Relaxed structures: Fm-3m LiF(100) on P42/mnm GeO2(100)

8 cells of LiF(100) on 5 of GeO2(100), with [011] along [001]; the film is strained by +2.5% and −2.0% in the plane and +0.0% along its normal. The learned potential PET-MAD placed the film on the substrate, for up to three pairs of terminations. DFT then relaxed up to 6 Å on each side of the interface, with the rest of the substrate held and the rest of the film rigid, and the same atoms of each slab alone.

The interface (72 F, 40 Ge, 72 Li and 80 O atoms), relaxed in r2SCAN+rVV10:
264
Lattice="2.8753 0 0 0 21.9978 0 0 0 50.4" pbc="T T F"
O 2.874 1.603 7.526
O 2.874 6.002 7.526
O 2.874 10.402 7.526
O 2.874 14.802 7.526
O 2.874 19.201 7.526
Ge 1.437 2.125 8.498
Ge 1.437 6.524 8.498
Ge 1.437 10.924 8.498
Ge 1.437 15.323 8.498
Ge 1.437 19.723 8.498
O 0 3.203 9.269
O 0 7.603 9.269
O 0 12.002 9.269
O 0 16.402 9.269
O 0 20.802 9.269
O 1.438 0.923 9.883
O 1.438 5.323 9.883
O 1.438 9.722 9.883
O 1.438 14.122 9.883
O 1.438 18.521 9.883
Ge 0 0.002 10.697
Ge 0 4.402 10.697
Ge 0 8.802 10.697
Ge 0 13.201 10.697
Ge 0 17.601 10.697
O 1.438 3.545 11.541
O 1.438 7.944 11.541
O 1.438 12.344 11.541
O 1.438 16.743 11.541
O 1.438 21.143 11.541
O 0 1.345 12.049
O 0 5.744 12.049
O 0 10.144 12.049
O 0 14.544 12.049
O 0 18.943 12.049
Ge 1.438 2.2 12.9
Ge 1.438 6.599 12.9
Ge 1.438 10.999 12.9
Ge 1.438 15.399 12.9
Ge 1.438 19.798 12.9
O 0 3.055 13.755
O 0 7.455 13.755
O 0 11.855 13.755
O 0 16.254 13.755
O 0 20.654 13.755
O 1.438 0.856 14.244
O 1.438 5.255 14.244
O 1.438 9.655 14.244
O 1.438 14.054 14.244
O 1.438 18.454 14.244
Ge 0 0 15.1
Ge 0 4.4 15.1
Ge 0 8.799 15.1
Ge 0 13.199 15.1
Ge 0 17.598 15.1
O 1.438 3.544 15.955
O 1.438 7.943 15.955
O 1.438 12.343 15.955
O 1.438 16.743 15.955
O 1.438 21.142 15.955
O 0 1.344 16.444
O 0 5.744 16.444
O 0 10.143 16.444
O 0 14.543 16.444
O 0 18.942 16.444
Ge 1.438 2.2 17.299
Ge 1.438 6.599 17.299
Ge 1.438 10.999 17.299
Ge 1.438 15.399 17.299
Ge 1.438 19.798 17.299
O 0 3.055 18.155
O 0 7.455 18.155
O 0 11.855 18.155
O 0 16.254 18.155
O 0 20.654 18.155
O 1.438 0.856 18.643
O 1.438 5.255 18.643
O 1.438 9.655 18.643
O 1.438 14.054 18.643
O 1.438 18.454 18.643
Ge 0 0 19.499
Ge 0 4.4 19.499
Ge 0 8.799 19.499
Ge 0 13.199 19.499
Ge 0 17.598 19.499
O 1.437 3.552 20.332
O 1.438 7.931 20.346
O 1.438 12.319 20.34
O 1.438 16.754 20.337
O 1.438 21.158 20.369
O 2.874 1.361 20.832
O 2.874 18.967 20.836
O 2.873 5.727 20.881
O 0.001 10.121 20.868
O 0 14.537 20.864
Ge 1.436 2.219 21.654
Ge 1.436 6.606 21.711
Ge 1.439 11.004 21.692
Ge 1.438 15.449 21.726
Ge 1.437 19.765 21.715
O 2.874 3.136 22.467
O 2.873 7.521 22.523
O 0.001 11.905 22.517
O 0 16.33 22.522
O 2.874 20.714 22.539
O 1.435 1.024 23.07
O 1.434 9.808 23.143
O 1.439 14.174 23.114
O 1.438 18.551 23.089
O 1.435 5.4 23.164
Ge 2.872 21.977 23.832
Ge 2.872 4.289 23.872
Ge 2.872 8.74 23.899
Ge 0.001 13.143 23.865
Ge 0 17.605 23.997
O 1.435 3.671 24.786
O 1.434 8.157 24.834
O 1.438 16.806 24.784
O 1.435 21.518 24.849
O 1.439 12.594 24.854
F 2.873 18.932 25.328
Li 1.435 20.015 26.189
Li 1.436 16.339 26.637
F 2.874 9.943 26.699
F 2.873 1.717 26.794
Li 1.435 3.149 26.81
Li 1.436 11.295 26.821
F 2.874 15.224 26.8
Li 1.435 0.392 26.946
Li 1.436 8.512 26.857
F 2.873 4.537 26.95
F 2.873 7.181 27.009
Li 1.436 13.819 26.976
F 2.873 20.964 26.994
Li 1.436 5.872 27.06
F 2.874 12.606 27.092
F 1.436 16.879 28.554
Li 2.874 15.422 28.812
F 1.436 0.356 28.894
Li 2.873 1.739 28.855
F 1.436 3.088 28.873
Li 2.873 4.464 28.9
Li 2.873 7.229 28.923
F 1.436 8.614 28.888
Li 2.874 9.95 28.867
F 1.436 11.291 28.936
F 1.436 14.103 28.922
Li 2.874 18.258 28.933
F 1.436 19.522 28.911
Li 2.873 20.932 28.854
F 1.436 5.845 28.968
Li 2.874 12.639 28.951
F 2.874 15.509 30.827
Li 1.436 0.364 30.855
F 2.874 1.718 30.876
Li 1.436 3.096 30.871
F 2.874 4.46 30.892
Li 1.436 5.843 30.893
F 2.874 7.232 30.896
Li 1.436 8.595 30.881
F 2.874 9.968 30.898
Li 1.436 11.308 30.89
F 2.874 12.729 30.896
Li 1.436 14.08 30.865
Li 1.436 16.838 30.911
F 2.874 18.174 30.857
Li 1.436 19.624 30.865
F 2.874 20.95 30.876
F 1.436 0.344 32.864
Li 2.874 1.719 32.864
F 1.436 3.094 32.864
Li 2.874 4.469 32.864
F 1.436 5.844 32.864
Li 2.874 7.219 32.864
F 1.436 8.593 32.864
Li 2.874 9.968 32.864
F 1.436 11.343 32.864
Li 2.874 12.718 32.864
F 1.436 14.093 32.864
Li 2.874 15.468 32.864
F 1.436 16.843 32.864
Li 2.874 18.218 32.864
F 1.436 19.592 32.864
Li 2.874 20.967 32.864
Li 1.436 0.344 34.847
F 2.874 1.719 34.847
Li 1.436 3.094 34.847
F 2.874 4.469 34.847
Li 1.436 5.844 34.847
F 2.874 7.219 34.847
Li 1.436 8.593 34.847
F 2.874 9.968 34.847
Li 1.436 11.343 34.847
F 2.874 12.718 34.847
Li 1.436 14.093 34.847
F 2.874 15.468 34.847
Li 1.436 16.843 34.847
F 2.874 18.218 34.847
Li 1.436 19.592 34.847
F 2.874 20.967 34.847
F 1.436 0.344 36.83
Li 2.874 1.719 36.83
F 1.436 3.094 36.83
Li 2.874 4.469 36.83
F 1.436 5.844 36.83
Li 2.874 7.219 36.83
F 1.436 8.593 36.83
Li 2.874 9.968 36.83
F 1.436 11.343 36.83
Li 2.874 12.718 36.83
F 1.436 14.093 36.83
Li 2.874 15.468 36.83
F 1.436 16.843 36.83
Li 2.874 18.218 36.83
F 1.436 19.592 36.83
Li 2.874 20.967 36.83
Li 1.436 0.344 38.813
F 2.874 1.719 38.813
Li 1.436 3.094 38.813
F 2.874 4.469 38.813
Li 1.436 5.844 38.813
F 2.874 7.219 38.813
Li 1.436 8.593 38.813
F 2.874 9.968 38.813
Li 1.436 11.343 38.813
F 2.874 12.718 38.813
Li 1.436 14.093 38.813
F 2.874 15.468 38.813
Li 1.436 16.843 38.813
F 2.874 18.218 38.813
Li 1.436 19.592 38.813
F 2.874 20.967 38.813
F 1.438 0.344 40.799
Li 0.003 1.721 40.809
F 1.438 3.094 40.799
Li 0.003 4.471 40.809
F 1.438 5.843 40.799
Li 0.003 7.22 40.809
F 1.438 8.593 40.799
Li 0.003 9.97 40.809
F 1.438 11.343 40.799
Li 0.003 12.72 40.809
F 1.438 14.092 40.799
Li 0.003 15.469 40.809
F 1.438 16.842 40.799
Li 0.003 18.219 40.809
F 1.438 19.592 40.799
Li 0.003 20.969 40.809
Li 1.437 0.342 42.74
Li 1.437 3.091 42.74
Li 1.437 5.841 42.74
Li 1.437 8.591 42.74
Li 1.437 11.341 42.74
Li 1.437 14.09 42.74
Li 1.437 16.84 42.74
Li 1.437 19.59 42.74
F 0.003 1.719 42.822
F 0.003 4.469 42.822
F 0.003 7.219 42.822
F 0.003 9.968 42.822
F 0.003 12.718 42.822
F 0.003 15.468 42.822
F 0.003 18.218 42.822
F 0.003 20.967 42.822

The strained slab of Fm-3m LiF(100) alone (72 F and 72 Li atoms), relaxed in r2SCAN+rVV10:
144
Lattice="2.8753 0 0 0 21.9978 0 0 0 30.24" pbc="T T F"
Li 1.438 0.512 7.221
F 0.001 1.889 7.161
Li 1.438 3.262 7.219
F 0.001 4.638 7.161
Li 1.435 6.012 7.221
F 2.874 7.388 7.161
Li 1.434 8.761 7.22
F 0 10.138 7.161
Li 1.436 11.511 7.221
F 0 12.887 7.162
Li 1.437 14.261 7.221
F 0.001 15.637 7.162
Li 1.435 17.011 7.221
F 0 18.387 7.16
Li 1.436 19.76 7.219
F 2.875 21.137 7.161
F 1.438 0.514 9.169
Li 2.874 1.889 9.157
F 1.438 3.264 9.169
Li 2.872 4.638 9.156
F 1.437 6.013 9.169
Li 2.873 7.388 9.157
F 1.437 8.763 9.169
Li 2.873 10.137 9.157
F 1.437 11.512 9.17
Li 2.873 12.887 9.158
F 1.438 14.262 9.17
Li 2.875 15.638 9.156
F 1.438 17.013 9.169
Li 2.873 18.387 9.159
F 1.438 19.762 9.169
Li 2.872 21.137 9.155
Li 1.435 0.515 11.153
F 2.875 1.89 11.153
Li 1.436 3.264 11.153
F 2.874 4.639 11.153
Li 1.433 6.014 11.153
F 2.874 7.389 11.153
Li 1.434 8.764 11.153
F 2.874 10.139 11.153
Li 1.435 11.512 11.154
F 2.874 12.888 11.153
Li 1.434 14.262 11.153
F 2.874 15.638 11.153
Li 1.434 17.012 11.153
F 2.875 18.388 11.152
Li 1.435 19.763 11.153
F 2.874 21.138 11.153
F 1.436 0.515 13.139
Li 2.873 1.89 13.139
F 1.436 3.265 13.139
Li 2.873 4.64 13.139
F 1.436 6.015 13.139
Li 2.873 7.39 13.139
F 1.436 8.765 13.139
Li 2.873 10.14 13.139
F 1.436 11.514 13.139
Li 2.873 12.889 13.139
F 1.436 14.264 13.139
Li 2.873 15.639 13.139
F 1.436 17.014 13.139
Li 2.873 18.389 13.139
F 1.436 19.764 13.139
Li 2.873 21.139 13.139
Li 1.436 0.515 15.122
F 2.873 1.89 15.122
Li 1.436 3.265 15.122
F 2.873 4.64 15.122
Li 1.436 6.015 15.122
F 2.873 7.39 15.122
Li 1.436 8.765 15.122
F 2.873 10.14 15.122
Li 1.436 11.514 15.122
F 2.873 12.889 15.122
Li 1.436 14.264 15.122
F 2.873 15.639 15.122
Li 1.436 17.014 15.122
F 2.873 18.389 15.122
Li 1.436 19.764 15.122
F 2.873 21.139 15.122
F 1.436 0.515 17.105
Li 2.873 1.89 17.105
F 1.436 3.265 17.105
Li 2.873 4.64 17.105
F 1.436 6.015 17.105
Li 2.873 7.39 17.105
F 1.436 8.765 17.105
Li 2.873 10.14 17.105
F 1.436 11.514 17.105
Li 2.873 12.889 17.105
F 1.436 14.264 17.105
Li 2.873 15.639 17.105
F 1.436 17.014 17.105
Li 2.873 18.389 17.105
F 1.436 19.764 17.105
Li 2.873 21.139 17.105
Li 1.436 0.515 19.088
F 2.873 1.89 19.088
Li 1.436 3.265 19.088
F 2.873 4.64 19.088
Li 1.436 6.015 19.088
F 2.873 7.39 19.088
Li 1.436 8.765 19.088
F 2.873 10.14 19.088
Li 1.436 11.514 19.088
F 2.873 12.889 19.088
Li 1.436 14.264 19.088
F 2.873 15.639 19.088
Li 1.436 17.014 19.088
F 2.873 18.389 19.088
Li 1.436 19.764 19.088
F 2.873 21.139 19.088
F 1.438 0.515 21.074
Li 0.002 1.892 21.083
F 1.438 3.265 21.074
Li 0.002 4.642 21.083
F 1.438 6.014 21.074
Li 0.002 7.392 21.083
F 1.438 8.764 21.074
Li 0.002 10.141 21.083
F 1.438 11.514 21.074
Li 0.002 12.891 21.083
F 1.438 14.264 21.074
Li 0.002 15.641 21.083
F 1.438 17.013 21.074
Li 0.002 18.39 21.083
F 1.438 19.763 21.074
Li 0.002 21.14 21.083
Li 1.437 0.513 23.015
Li 1.437 3.263 23.015
Li 1.437 6.012 23.015
Li 1.437 8.762 23.015
Li 1.437 11.512 23.015
Li 1.437 14.262 23.015
Li 1.437 17.011 23.015
Li 1.437 19.761 23.015
F 0.002 1.891 23.097
F 0.002 4.64 23.097
F 0.002 7.39 23.097
F 0.002 10.14 23.097
F 0.002 12.889 23.097
F 0.002 15.639 23.097
F 0.002 18.389 23.097
F 0.002 21.139 23.097
